Relaxed structures from a DFT study of In on Ge's site at the extrinsic stacking fault on (111) in Ge (Fd-3m)

They can include metastable forms, forms that only their symmetry keeps from distorting, and reference structures, such as a clean host or a free molecule. Many lattices were held, and may come from another functional. Learned potentials proposed many of the starting structures, and made any amorphous part.

A periodic cell with the fault and a point defect at one site (167 Ge and 1 In atoms), relaxed in r2SCAN:
168
Lattice="12.0491 -6.9566 0 0 13.9131 0 0 0 22.9983" pbc="T T T"
Ge 10.037 -3.475 2.429
Ge 0.001 0.001 2.434
Ge 4.017 0.004 2.439
Ge 8.032 0.001 2.434
Ge 12.044 0.002 2.429
Ge 2.011 3.477 2.439
Ge 6.021 3.476 2.439
Ge 10.045 3.481 2.429
Ge 4.017 6.955 2.434
Ge 8.038 6.958 2.43
Ge 2.01 10.43 2.43
Ge 6.024 10.43 2.43
Ge 12.043 -4.633 3.246
Ge 6.024 -1.167 3.246
Ge 8.039 2.323 3.246
Ge 2.001 5.801 3.246
Ge 6.032 5.8 3.246
Ge 2.009 12.746 3.246
Ge 8.033 -4.638 3.254
Ge 10.04 -1.159 3.256
Ge 4.016 2.319 3.28
Ge 10.043 5.798 3.256
Ge 0.001 9.276 3.254
Ge 4.017 9.273 3.257
Ge 8.033 -4.639 5.71
Ge 12.04 -4.636 5.696
Ge 6.028 -1.168 5.696
Ge 10.042 -1.161 5.714
Ge 4.016 2.318 5.743
Ge 8.041 2.319 5.696
Ge 2.002 5.804 5.696
Ge 6.03 5.803 5.696
Ge 10.039 5.795 5.714
Ge 0.001 9.275 5.71
Ge 4.017 9.277 5.715
Ge 2.006 12.745 5.696
Ge 4.017 -2.315 6.538
Ge 8.035 -2.322 6.54
Ge 1.978 1.142 6.521
Ge 6.053 1.142 6.521
Ge 10.044 1.159 6.54
Ge 0.003 4.636 6.537
Ge 8.029 4.635 6.537
Ge 4.016 4.671 6.521
Ge 2.008 8.118 6.54
Ge 6.027 8.118 6.54
Ge 10.038 8.114 6.54
Ge -0.001 11.591 6.54
Ge 4.018 -2.305 9.018
Ge 8.051 -2.34 9.019
Ge 1.92 1.108 8.974
Ge 6.114 1.107 8.972
Ge 10.068 1.154 9.019
Ge 0.013 4.63 9.018
Ge 8.021 4.629 9.018
Ge 12.033 4.617 9.019
Ge 4.017 4.739 8.974
Ge 2.001 8.14 9.019
Ge 6.034 8.139 9.019
Ge 10.016 8.109 9.019
Ge 12.021 -4.656 9.83
Ge 8.033 -4.639 9.846
Ge 6.056 -1.175 9.831
Ge 10.051 -1.165 9.837
In 4.017 2.317 9.835
Ge 8.061 2.299 9.83
Ge 2.011 5.83 9.831
Ge 6.023 5.829 9.83
Ge 10.032 5.79 9.836
Ge 0.001 9.274 9.846
Ge 4.018 9.285 9.837
Ge 1.979 12.738 9.83
Ge 8.034 -4.639 12.297
Ge 2.014 -1.152 12.289
Ge 6.02 -1.152 12.29
Ge 10.045 -1.162 12.292
Ge 0.011 2.318 12.289
Ge 8.023 2.318 12.289
Ge 2.014 5.787 12.29
Ge 6.021 5.787 12.289
Ge 10.039 5.794 12.292
Ge 0.001 9.275 12.297
Ge 4.018 9.278 12.293
Ge 4.016 2.317 12.389
Ge 6.027 -3.472 13.116
Ge 10.048 -3.483 13.116
Ge 0 -0.001 13.116
Ge 8.034 -0.001 13.116
Ge 10.035 3.472 13.116
Ge 0.008 6.952 13.115
Ge 4.017 6.955 13.116
Ge 8.027 6.951 13.116
Ge 2.009 10.441 13.116
Ge 4.017 -0.001 13.158
Ge 2.009 3.477 13.158
Ge 6.024 3.476 13.158
Ge 6.026 -3.479 15.595
Ge 10.043 -3.48 15.595
Ge 0.001 -0.001 15.596
Ge 4.017 -0.02 15.623
Ge 8.033 -0.001 15.597
Ge 1.993 3.487 15.623
Ge 6.041 3.487 15.623
Ge 10.041 3.477 15.595
Ge 0.002 6.956 15.595
Ge 4.017 6.955 15.597
Ge 8.033 6.955 15.595
Ge 2.009 10.435 15.595
Ge 8.034 -4.639 16.419
Ge 12.044 -4.642 16.434
Ge 6.032 -1.165 16.435
Ge 10.042 -1.161 16.42
Ge 4.017 2.318 16.417
Ge 8.04 2.315 16.434
Ge 2.008 5.803 16.434
Ge 6.026 5.803 16.435
Ge 10.042 5.796 16.42
Ge 0.001 9.275 16.418
Ge 4.018 9.275 16.421
Ge 2.003 12.748 16.435
Ge 8.034 -4.639 18.876
Ge 12.046 -4.642 18.886
Ge 6.031 -1.162 18.887
Ge 10.043 -1.161 18.877
Ge 4.017 2.318 18.874
Ge 8.037 2.315 18.886
Ge 2.01 5.802 18.886
Ge 6.024 5.801 18.887
Ge 10.041 5.795 18.878
Ge 0.001 9.275 18.876
Ge 4.018 9.277 18.878
Ge 2.005 12.752 18.887
Ge 4.018 -2.318 19.7
Ge 8.037 -2.322 19.701
Ge 2.01 1.16 19.7
Ge 6.024 1.159 19.7
Ge 10.045 1.157 19.7
Ge 0.002 4.636 19.699
Ge 4.017 4.636 19.7
Ge 8.033 4.636 19.7
Ge 12.047 4.635 19.701
Ge 2.009 8.119 19.701
Ge 6.025 8.119 19.701
Ge 10.039 8.113 19.701
Ge 10.041 -5.798 22.155
Ge 4.017 -2.318 22.157
Ge 8.033 -2.32 22.155
Ge 2.01 1.16 22.157
Ge 6.025 1.159 22.157
Ge 10.042 1.159 22.155
Ge 0 4.637 22.156
Ge 4.017 4.637 22.157
Ge 8.033 4.637 22.157
Ge 2.009 8.116 22.155
Ge 6.025 8.116 22.156
Ge 0.001 11.594 22.155
Ge 10.04 -3.478 22.973
Ge 0.001 0 22.976
Ge 4.017 0.001 22.98
Ge 8.034 -0.001 22.975
Ge 2.009 3.478 22.979
Ge 6.024 3.477 22.98
Ge 10.043 3.479 22.973
Ge -0.001 6.957 22.973
Ge 4.017 6.957 22.976
Ge 8.035 6.957 22.974
Ge 2.009 10.433 22.974
Ge 6.025 10.433 22.974

A periodic cell with the fault and a point defect at one site (167 Ge and 1 In atoms), relaxed in r2SCAN:
168
Lattice="12.0491 -6.9566 0 0 13.9131 0 0 0 22.9983" pbc="T T T"
Ge 6.022 -3.477 2.441
Ge 10.028 -3.471 2.414
Ge 0.001 -0.001 2.43
Ge 4.017 -0.001 2.43
Ge 8.03 0.001 2.441
Ge 2.009 3.477 2.43
Ge 6.038 3.485 2.413
Ge 10.044 3.48 2.441
Ge 0.001 6.952 2.441
Ge 4.016 6.952 2.441
Ge 8.037 6.957 2.441
Ge 2.009 10.419 2.413
Ge 12.031 -4.628 3.226
Ge 4.036 2.329 3.225
Ge 2.009 12.731 3.225
Ge 8.033 -4.635 3.256
Ge 6.021 -1.158 3.264
Ge 10.038 -1.16 3.256
Ge 8.034 2.321 3.256
Ge 2.009 5.791 3.264
Ge 6.028 5.795 3.256
Ge 10.046 5.799 3.265
Ge 0.003 9.273 3.256
Ge 4.015 9.272 3.256
Ge 8.038 -4.639 5.715
Ge 12.047 -4.637 5.668
Ge 6.02 -1.157 5.723
Ge 10.044 -1.164 5.715
Ge 4.019 2.319 5.668
Ge 8.029 2.317 5.715
Ge 2.009 5.791 5.724
Ge 6.023 5.793 5.715
Ge 10.045 5.799 5.724
Ge 0.003 9.279 5.715
Ge 4.016 9.279 5.715
Ge 2.009 12.751 5.668
Ge 2.008 1.159 6.425
Ge 10.05 -5.791 6.544
Ge 8.031 -2.318 6.541
Ge 12.047 -2.331 6.545
Ge 6.016 1.166 6.544
Ge 10.042 1.159 6.537
Ge 4.019 4.625 6.544
Ge 8.035 4.637 6.542
Ge 2.009 8.113 6.541
Ge 6.026 8.115 6.538
Ge 0.012 11.598 6.544
Ge 4.005 11.598 6.544
Ge 10.013 -5.776 9.028
Ge 8.024 -2.314 9.02
Ge 12.017 -2.306 9.028
In 2.01 1.158 8.998
Ge 6.054 1.18 9.027
Ge 10.042 1.159 9.015
Ge 8.043 4.643 9.02
Ge 4.05 4.652 9.027
Ge 2.009 8.104 9.019
Ge 6.025 8.115 9.016
Ge 0.005 11.558 9.027
Ge 4.013 11.558 9.027
Ge 6.012 -1.153 9.835
Ge 10.022 -1.141 9.841
Ge 8.059 2.326 9.842
Ge 12.044 2.292 9.842
Ge 2.009 5.782 9.835
Ge 6.045 5.815 9.842
Ge 10.055 5.804 9.835
Ge 4.023 9.248 9.842
Ge 8.007 9.282 9.842
Ge 11.968 -4.591 9.877
Ge 4.1 2.366 9.877
Ge 2.008 12.657 9.877
Ge 8.031 -4.633 12.296
Ge 12.018 -4.62 12.307
Ge 6.021 -1.158 12.29
Ge 10.036 -1.16 12.295
Ge 4.049 2.336 12.307
Ge 8.036 2.324 12.296
Ge 2.009 5.792 12.29
Ge 6.032 5.797 12.296
Ge 10.046 5.799 12.29
Ge 0.004 9.269 12.296
Ge 4.014 9.27 12.296
Ge 2.009 12.716 12.307
Ge 0.007 0.003 13.109
Ge 4.011 0.003 13.11
Ge 8.03 0.004 13.118
Ge 12.048 -0.006 13.118
Ge 2.009 3.47 13.109
Ge 10.047 3.478 13.118
Ge 4.019 6.951 13.118
Ge 8.037 6.961 13.118
Ge 6.02 10.435 13.118
Ge 10.025 -3.469 13.151
Ge 6.042 3.487 13.151
Ge 2.009 10.415 13.151
Ge 6.022 -3.478 15.596
Ge 10.029 -3.471 15.619
Ge 0.001 0 15.588
Ge 4.015 0 15.588
Ge 8.031 0.002 15.596
Ge 2.009 3.477 15.588
Ge 6.036 3.485 15.619
Ge 10.044 3.478 15.597
Ge -0.001 6.953 15.596
Ge 4.018 6.954 15.597
Ge 8.035 6.958 15.597
Ge 2.009 10.42 15.619
Ge 12.048 -4.637 16.418
Ge 6.021 -1.157 16.417
Ge 10.038 -1.153 16.431
Ge 4.018 2.319 16.419
Ge 8.04 2.318 16.431
Ge 12.045 2.313 16.431
Ge 2.009 5.793 16.418
Ge 6.028 5.803 16.431
Ge 10.045 5.799 16.418
Ge 4.022 9.269 16.431
Ge 8.026 9.274 16.431
Ge 2.008 12.751 16.419
Ge 2.008 -1.159 18.875
Ge 6.022 -1.159 18.872
Ge 10.04 -1.155 18.885
Ge 0.001 2.318 18.875
Ge 4.016 2.318 18.875
Ge 8.037 2.317 18.885
Ge 12.046 2.315 18.885
Ge 2.008 5.794 18.872
Ge 6.026 5.801 18.885
Ge 10.044 5.798 18.872
Ge 4.02 9.272 18.885
Ge 8.028 9.274 18.885
Ge 10.041 -5.797 19.695
Ge 4.017 -2.319 19.695
Ge 8.028 -2.316 19.694
Ge 2.008 1.159 19.698
Ge 6.025 1.159 19.695
Ge 10.041 1.159 19.713
Ge 0 4.637 19.695
Ge 4.017 4.638 19.696
Ge 8.038 4.64 19.694
Ge 2.009 8.11 19.694
Ge 6.025 8.116 19.713
Ge 0 11.594 19.696
Ge 8.026 -2.315 22.149
Ge 8.041 4.642 22.149
Ge 2.009 8.107 22.149
Ge 10.04 -5.797 22.152
Ge 2.009 1.159 22.155
Ge 6.026 1.16 22.152
Ge 10.041 1.159 22.167
Ge -0.001 4.638 22.152
Ge 4.018 4.638 22.152
Ge 6.025 8.115 22.168
Ge 0.001 11.593 22.152
Ge 4.017 11.592 22.152
Ge 6.023 -3.477 22.981
Ge 10.033 -3.474 22.961
Ge 4.019 -0.002 22.972
Ge 8.03 0 22.981
Ge 2.009 3.48 22.972
Ge 6.034 3.483 22.96
Ge 10.043 3.48 22.981
Ge 0.002 6.953 22.981
Ge 4.016 6.953 22.981
Ge 8.036 6.957 22.981
Ge 12.048 6.955 22.973
Ge 2.009 10.424 22.96

A periodic cell with the fault and a point defect at one site (167 Ge and 1 In atoms), relaxed in r2SCAN:
168
Lattice="12.0491 -6.9566 0 0 13.9131 0 0 0 22.9983" pbc="T T T"
Ge 6.021 -3.476 2.438
Ge 10.026 -3.469 2.405
Ge 0.006 0.003 2.444
Ge 4.011 0.003 2.443
Ge 8.029 0.003 2.438
Ge 2.008 3.471 2.443
Ge 6.041 3.487 2.405
Ge 10.046 3.481 2.437
Ge 0 6.951 2.438
Ge 4.017 6.951 2.438
Ge 8.038 6.959 2.438
Ge 2.009 10.416 2.406
Ge 12.018 -4.62 3.241
Ge 4.048 2.336 3.241
Ge 2.009 12.718 3.241
Ge 8.03 -4.633 3.254
Ge 6.02 -1.157 3.262
Ge 10.036 -1.159 3.254
Ge 8.037 2.324 3.254
Ge 2.009 5.791 3.262
Ge 6.031 5.797 3.254
Ge 10.046 5.8 3.262
Ge 0.003 9.27 3.254
Ge 4.015 9.27 3.254
Ge 11.967 -4.59 5.676
Ge 6.013 -1.153 5.721
Ge 10.022 -1.141 5.713
Ge 8.059 2.326 5.713
Ge 12.043 2.292 5.713
Ge 4.101 2.367 5.676
Ge 2.009 5.782 5.721
Ge 6.045 5.815 5.713
Ge 10.054 5.804 5.721
Ge 4.023 9.249 5.713
Ge 8.007 9.282 5.713
Ge 2.008 12.657 5.676
Ge 10.013 -5.776 6.527
Ge 8.024 -2.314 6.535
Ge 12.017 -2.305 6.527
Ge 6.054 1.181 6.527
Ge 10.041 1.159 6.54
Ge 8.043 4.642 6.535
Ge 4.05 4.652 6.527
Ge 2.009 8.105 6.535
Ge 6.025 8.116 6.54
Ge 0.004 11.558 6.527
Ge 4.013 11.558 6.527
In 2.01 1.158 6.551
Ge 10.05 -5.79 9.01
Ge 8.031 -2.318 9.014
Ge 12.047 -2.331 9.01
Ge 6.016 1.167 9.01
Ge 10.042 1.159 9.018
Ge 4.019 4.625 9.011
Ge 8.035 4.638 9.013
Ge 2.009 8.113 9.013
Ge 6.025 8.115 9.018
Ge 0.012 11.598 9.011
Ge 4.005 11.598 9.01
Ge 2.008 1.159 9.125
Ge 8.038 -4.639 9.839
Ge 6.02 -1.157 9.832
Ge 10.044 -1.164 9.839
Ge 8.029 2.317 9.839
Ge 2.009 5.791 9.831
Ge 6.022 5.793 9.839
Ge 10.045 5.799 9.831
Ge 0.003 9.279 9.839
Ge 4.015 9.279 9.839
Ge 2.009 -1.16 9.883
Ge -0.001 2.319 9.883
Ge 4.018 2.319 9.883
Ge 8.032 -4.635 12.293
Ge 12.03 -4.627 12.32
Ge 6.021 -1.158 12.287
Ge 10.038 -1.161 12.293
Ge 4.036 2.329 12.321
Ge 8.034 2.322 12.293
Ge 2.009 5.792 12.287
Ge 6.028 5.795 12.293
Ge 10.045 5.799 12.287
Ge 0.003 9.273 12.293
Ge 4.014 9.272 12.293
Ge 2.009 12.73 12.321
Ge 10.029 -3.471 13.141
Ge 0.002 0 13.121
Ge 4.016 0 13.122
Ge 8.031 0.002 13.115
Ge 2.009 3.476 13.122
Ge 6.038 3.485 13.141
Ge 10.044 3.479 13.114
Ge 0 6.953 13.114
Ge 4.018 6.953 13.115
Ge 8.035 6.958 13.114
Ge 2.009 10.419 13.141
Ge 6.022 10.435 13.114
Ge 6.024 -3.479 15.593
Ge 10.034 -3.474 15.612
Ge 0 -0.001 15.596
Ge 4.018 -0.001 15.597
Ge 8.033 0.001 15.594
Ge 2.009 3.478 15.597
Ge 6.033 3.482 15.612
Ge 10.043 3.478 15.593
Ge 0 6.955 15.593
Ge 4.018 6.955 15.593
Ge 8.035 6.957 15.593
Ge 2.009 10.425 15.612
Ge 2.009 -1.161 16.422
Ge 6.025 -1.159 16.418
Ge 10.04 -1.155 16.427
Ge 0 2.319 16.422
Ge 4.018 2.319 16.422
Ge 8.039 2.317 16.427
Ge 12.046 2.315 16.427
Ge 2.009 5.796 16.418
Ge 6.027 5.802 16.426
Ge 10.042 5.797 16.418
Ge 4.021 9.271 16.427
Ge 8.029 9.274 16.426
Ge 2.009 -1.159 18.878
Ge 6.023 -1.159 18.871
Ge 10.041 -1.157 18.881
Ge 0.001 2.318 18.878
Ge 4.017 2.318 18.878
Ge 8.036 2.318 18.881
Ge 12.047 2.317 18.881
Ge 2.009 5.795 18.871
Ge 6.026 5.8 18.881
Ge 10.044 5.798 18.871
Ge 4.02 9.273 18.881
Ge 8.03 9.274 18.881
Ge 10.042 -5.798 19.697
Ge 4.017 -2.318 19.697
Ge 8.029 -2.316 19.691
Ge 2.009 1.159 19.702
Ge 6.025 1.158 19.697
Ge 10.042 1.159 19.707
Ge 0.002 4.638 19.697
Ge 4.016 4.638 19.696
Ge 8.038 4.64 19.691
Ge 2.009 8.11 19.691
Ge 6.025 8.115 19.707
Ge 0 11.595 19.697
Ge 8.023 -2.313 22.144
Ge 8.043 4.643 22.144
Ge 2.009 8.105 22.144
Ge 10.043 -5.796 22.153
Ge 4.016 -2.318 22.153
Ge 2.009 1.159 22.159
Ge 6.024 1.16 22.153
Ge 10.041 1.159 22.163
Ge 0 4.636 22.153
Ge 4.017 4.636 22.153
Ge 6.025 8.115 22.163
Ge 0.002 11.595 22.153
Ge 6.022 -3.477 22.978
Ge 10.029 -3.471 22.956
Ge 0.001 0 22.984
Ge 4.017 0 22.983
Ge 8.03 0.001 22.978
Ge 2.009 3.478 22.983
Ge 6.037 3.485 22.955
Ge 10.045 3.481 22.978
Ge 0.001 6.953 22.978
Ge 4.016 6.952 22.978
Ge 8.037 6.958 22.978
Ge 2.009 10.421 22.956

A periodic cell with the fault and a point defect at one site (167 Ge and 1 In atoms), relaxed in r2SCAN:
168
Lattice="12.0491 -6.9566 0 0 13.9131 0 0 0 22.9983" pbc="T T T"
Ge 6.024 -3.472 2.438
Ge 10.048 -3.481 2.438
Ge 0.001 0 2.442
Ge 4.017 -0.001 2.396
Ge 8.033 0 2.442
Ge 2.008 3.478 2.396
Ge 6.026 3.479 2.396
Ge 10.035 3.476 2.438
Ge 0.006 6.952 2.438
Ge 4.017 6.956 2.441
Ge 8.028 6.952 2.438
Ge 2.01 10.442 2.438
Ge 4.017 2.319 3.15
Ge 8.033 -4.638 3.25
Ge 2.014 -1.152 3.262
Ge 6.02 -1.152 3.261
Ge 10.044 -1.161 3.26
Ge 0.01 2.32 3.262
Ge 8.024 2.32 3.262
Ge 2.012 5.788 3.261
Ge 6.021 5.788 3.261
Ge 10.039 5.796 3.26
Ge 0 9.275 3.251
Ge 4.017 9.277 3.26
Ge 12.022 -4.657 5.725
Ge 8.034 -4.638 5.707
Ge 6.056 -1.174 5.725
Ge 10.051 -1.165 5.72
In 4.017 2.318 5.709
Ge 8.061 2.3 5.725
Ge 2.011 5.83 5.725
Ge 6.023 5.831 5.725
Ge 10.032 5.791 5.719
Ge 0.001 9.275 5.707
Ge 4.017 9.286 5.719
Ge 1.979 12.738 5.725
Ge 4.017 -2.305 6.537
Ge 8.051 -2.34 6.535
Ge 10.068 1.155 6.535
Ge 0.014 4.63 6.537
Ge 8.021 4.63 6.537
Ge 12.032 4.617 6.535
Ge 2 8.141 6.535
Ge 6.034 8.141 6.535
Ge 10.016 8.111 6.535
Ge 1.923 1.109 6.578
Ge 6.112 1.109 6.578
Ge 4.017 4.737 6.578
Ge 4.017 -2.315 9.017
Ge 8.035 -2.322 9.015
Ge 1.98 1.142 9.031
Ge 6.055 1.142 9.031
Ge 10.045 1.159 9.015
Ge 0.004 4.635 9.017
Ge 8.03 4.635 9.017
Ge 12.048 4.635 9.015
Ge 4.017 4.671 9.031
Ge 2.007 8.119 9.015
Ge 6.026 8.119 9.014
Ge 10.038 8.115 9.015
Ge 8.033 -4.638 9.844
Ge 10.044 -1.161 9.84
Ge 4.017 2.318 9.808
Ge 10.039 5.795 9.839
Ge 0.001 9.275 9.844
Ge 4.017 9.278 9.839
Ge 12.042 -4.637 9.857
Ge 6.028 -1.168 9.857
Ge 8.042 2.32 9.857
Ge 2.003 5.803 9.857
Ge 6.031 5.803 9.856
Ge 2.006 12.745 9.857
Ge 8.033 -4.638 12.296
Ge 12.043 -4.632 12.303
Ge 6.024 -1.168 12.303
Ge 10.04 -1.159 12.293
Ge 4.017 2.319 12.267
Ge 8.04 2.324 12.303
Ge 2.001 5.801 12.303
Ge 6.033 5.801 12.302
Ge 10.043 5.798 12.293
Ge 0 9.275 12.296
Ge 4.017 9.274 12.293
Ge 2.01 12.745 12.303
Ge 10.036 -3.475 13.126
Ge 0.002 0.001 13.115
Ge 4.017 0.004 13.114
Ge 8.032 0.001 13.116
Ge 12.044 0.002 13.126
Ge 2.012 3.476 13.114
Ge 6.022 3.476 13.113
Ge 10.046 3.482 13.126
Ge 4.017 6.955 13.116
Ge 8.039 6.959 13.126
Ge 2.009 10.429 13.126
Ge 6.024 10.429 13.126
Ge 10.038 -3.476 15.601
Ge 0.002 0.001 15.591
Ge 4.017 0.001 15.592
Ge 8.031 0.001 15.591
Ge 12.046 0.002 15.601
Ge 2.009 3.478 15.592
Ge 6.024 3.478 15.592
Ge 10.044 3.481 15.601
Ge 4.017 6.955 15.591
Ge 8.036 6.958 15.601
Ge 2.009 10.431 15.601
Ge 6.024 10.431 15.601
Ge 8.033 -4.638 16.428
Ge 2.009 -1.159 16.418
Ge 6.024 -1.159 16.418
Ge 10.036 -1.156 16.421
Ge 0 2.319 16.418
Ge 4.017 2.319 16.421
Ge 8.033 2.319 16.418
Ge 2.008 5.797 16.418
Ge 6.025 5.797 16.418
Ge 10.046 5.8 16.421
Ge 0 9.276 16.428
Ge 4.016 9.269 16.421
Ge 8.033 -4.637 18.884
Ge 2.009 -1.16 18.873
Ge 6.024 -1.16 18.874
Ge 10.034 -1.155 18.873
Ge 0 2.32 18.874
Ge 4.017 2.319 18.878
Ge 8.033 2.32 18.874
Ge 2.008 5.798 18.874
Ge 6.025 5.797 18.874
Ge 10.048 5.802 18.873
Ge 0 9.276 18.884
Ge 4.017 9.267 18.873
Ge 10.043 -5.795 19.701
Ge 8.031 -2.317 19.701
Ge 12.041 -2.314 19.682
Ge 2.007 1.159 19.696
Ge 6.026 1.159 19.697
Ge 10.039 1.161 19.701
Ge 4.017 4.64 19.696
Ge 8.041 4.643 19.682
Ge 2.008 8.114 19.701
Ge 6.025 8.114 19.701
Ge 0.002 11.596 19.701
Ge 4.016 11.585 19.682
Ge 12.038 -2.312 22.132
Ge 8.046 4.645 22.132
Ge 4.017 11.58 22.132
Ge 10.043 -5.795 22.159
Ge 8.031 -2.318 22.159
Ge 2.01 1.16 22.153
Ge 6.024 1.16 22.153
Ge 10.039 1.161 22.159
Ge 4.017 4.637 22.152
Ge 2.008 8.114 22.159
Ge 6.025 8.113 22.158
Ge 0.003 11.595 22.159
Ge 10.042 -3.475 22.977
Ge 0.002 0.001 22.981
Ge 4.017 -0.023 22.95
Ge 8.031 0.001 22.981
Ge 12.047 -0.001 22.977
Ge 1.989 3.49 22.95
Ge 6.045 3.49 22.95
Ge 10.041 3.481 22.977
Ge 4.017 6.955 22.98
Ge 8.036 6.955 22.976
Ge 2.011 10.434 22.976
Ge 6.022 10.433 22.976

A periodic cell with the fault and a point defect at one site (167 Ge and 1 In atoms), relaxed in r2SCAN:
168
Lattice="12.0491 -6.9566 0 0 13.9131 0 0 0 22.9983" pbc="T T T"
Ge 6.035 -3.484 2.44
Ge 10.044 -3.445 2.449
In 0.001 0 2.434
Ge 4.045 -0.019 2.449
Ge 8.033 0 2.437
Ge 2.007 3.511 2.449
Ge 6.016 3.473 2.44
Ge 10.012 3.464 2.449
Ge 8.005 6.938 2.449
Ge 0.001 6.967 2.44
Ge 4.017 6.957 2.436
Ge 2.039 10.42 2.448
Ge 8.045 -4.644 3.252
Ge 2.092 -1.208 3.294
Ge 6.05 -1.167 3.255
Ge 10.035 -1.135 3.254
Ge 4.006 2.312 3.252
Ge 8.015 2.301 3.254
Ge 0.001 2.414 3.293
Ge 9.959 5.75 3.294
Ge 2.015 5.821 3.254
Ge 6 5.79 3.254
Ge 0.001 9.288 3.252
Ge 4.035 9.258 3.254
Ge 8.036 -4.639 5.711
Ge 2.041 -1.178 5.729
Ge 6.028 -1.164 5.714
Ge 10.045 -1.156 5.714
Ge 4.015 2.316 5.711
Ge 8.03 2.319 5.714
Ge 0.001 2.355 5.728
Ge 2.007 5.8 5.714
Ge 6.024 5.792 5.714
Ge 10.01 5.779 5.728
Ge 0.001 9.279 5.711
Ge 4.022 9.276 5.714
Ge 10.047 -5.8 6.529
Ge 8.038 -2.319 6.537
Ge 2.004 1.157 6.53
Ge 6.024 1.156 6.537
Ge 10.041 1.163 6.537
Ge 4.014 4.637 6.537
Ge 2.011 8.119 6.537
Ge 6.027 8.112 6.537
Ge 0 11.6 6.53
Ge 4.033 -2.328 6.569
Ge 8.017 4.628 6.57
Ge 0.001 4.656 6.57
Ge 10.041 -5.797 9.008
Ge 4.029 -2.325 9.037
Ge 8.035 -2.319 9.015
Ge 2.01 1.16 9.009
Ge 6.025 1.158 9.015
Ge 10.042 1.161 9.015
Ge 4.016 4.637 9.015
Ge 8.023 4.631 9.037
Ge 0.001 4.651 9.037
Ge 2.009 8.117 9.015
Ge 6.027 8.115 9.015
Ge 0.001 11.594 9.009
Ge 8.035 -4.639 9.84
Ge 2.01 -1.16 9.838
Ge 6.032 -1.158 9.848
Ge 10.037 -1.155 9.848
Ge 0.001 2.32 9.838
Ge 4.016 2.317 9.84
Ge 8.033 2.312 9.848
Ge 2.014 5.801 9.848
Ge 6.019 5.799 9.848
Ge 10.041 5.797 9.838
Ge 0.001 9.277 9.84
Ge 4.019 9.269 9.848
Ge 8.032 -4.637 12.292
Ge 2.009 -1.159 12.29
Ge 6.029 -1.156 12.296
Ge 10.037 -1.158 12.296
Ge 0.001 2.318 12.29
Ge 4.019 2.319 12.292
Ge 8.035 2.314 12.297
Ge 2.014 5.798 12.296
Ge 6.022 5.8 12.296
Ge 10.043 5.797 12.29
Ge 0.001 9.274 12.291
Ge 4.016 9.27 12.296
Ge 6.022 -3.477 13.113
Ge 10.042 -3.479 13.116
Ge 0.001 0 13.118
Ge 4.018 0 13.116
Ge 8.034 0 13.13
Ge 2.009 3.478 13.116
Ge 6.029 3.48 13.114
Ge 10.042 3.478 13.116
Ge 0.001 6.953 13.113
Ge 4.017 6.956 13.13
Ge 8.034 6.956 13.116
Ge 2.009 10.435 13.115
Ge 6.019 -3.475 15.588
Ge 10.04 -3.479 15.592
Ge 0.001 -0.001 15.596
Ge 4.018 0.001 15.592
Ge 8.034 0 15.604
Ge 2.01 3.478 15.592
Ge 6.031 3.481 15.588
Ge 10.042 3.477 15.592
Ge 0.001 6.949 15.588
Ge 4.017 6.956 15.604
Ge 8.033 6.957 15.592
Ge 2.008 10.433 15.592
Ge 8.025 -4.634 16.407
Ge 2.011 -1.161 16.419
Ge 6.024 -1.16 16.424
Ge 10.043 -1.162 16.424
Ge 0.001 2.32 16.419
Ge 4.025 2.323 16.408
Ge 8.035 2.32 16.424
Ge 2.008 5.795 16.424
Ge 6.027 5.797 16.424
Ge 10.04 5.796 16.419
Ge 0.001 9.265 16.407
Ge 4.016 9.276 16.424
Ge 8.021 -4.631 18.857
Ge 2.008 -1.159 18.874
Ge 6.023 -1.159 18.881
Ge 10.042 -1.162 18.881
Ge 0 2.318 18.874
Ge 4.029 2.326 18.857
Ge 8.035 2.32 18.881
Ge 2.008 5.795 18.881
Ge 6.027 5.798 18.881
Ge 10.042 5.797 18.874
Ge 0 9.261 18.856
Ge 4.015 9.277 18.881
Ge 10.022 -5.786 19.672
Ge 4.015 -2.318 19.703
Ge 8.031 -2.32 19.699
Ge 2.028 1.17 19.673
Ge 6.025 1.161 19.699
Ge 10.043 1.158 19.699
Ge 0.001 4.635 19.703
Ge 4.019 4.637 19.699
Ge 8.035 4.638 19.703
Ge 2.007 8.115 19.699
Ge 6.024 8.118 19.699
Ge 0 11.572 19.673
Ge 10.04 -5.796 22.117
Ge 2.009 1.159 22.117
Ge 0 11.593 22.117
Ge 4.015 -2.318 22.162
Ge 8.038 -2.323 22.159
Ge 6.02 1.156 22.158
Ge 10.042 1.165 22.159
Ge 0.001 4.636 22.162
Ge 4.012 4.633 22.159
Ge 8.035 4.638 22.162
Ge 2.008 8.122 22.158
Ge 6.031 8.113 22.159
Ge 0 0.001 22.872
Ge 6.026 -3.479 22.979
Ge 10.045 -3.487 22.983
Ge 4.008 0.002 22.983
Ge 8.034 0 22.976
Ge 2.006 3.469 22.983
Ge 6.024 3.477 22.979
Ge 10.047 3.485 22.983
Ge 0.001 6.958 22.979
Ge 4.017 6.956 22.975
Ge 8.042 6.958 22.983
Ge 2.003 10.441 22.982
